Relaxed point defects in Y3PdCu (R3)

Each is one defect in a periodic cell, named by the atoms that it adds and removes. Nearby atoms may have rearranged, and its site needn't be the most stable one. Unless it was free, the lattice is the bulk crystal's, which may come from another functional.

One interstitial H atom (Cu3HPd3Y9, net moment 1.1 μB), relaxed in r2SCAN with the lattice free:
16
Lattice="4.422 2.553 -10.7559 -4.422 2.553 -10.7559 0 0.0001 16.1338" pbc="T T T"
Y 1.222 3.356 -11.963
Y 4.418 2.554 -10.733
Pd 1.931 3.018 -9.133
Y 4.418 2.554 -7.291
Cu -1.638 3.192 -7.049
Y 0.899 1.938 -6.585
H 4.418 2.554 -5.03
Y -2.332 2.692 -4.187
Pd 0.838 2.721 -3.755
Cu -0.846 2.373 -1.671
Y 2.289 2.368 -1.207
Y -0.931 3.225 1.191
Pd 1.641 1.923 1.623
Y 4.418 2.554 2.019
Cu -1.951 2.097 3.707
Y -1.171 1.745 6.569
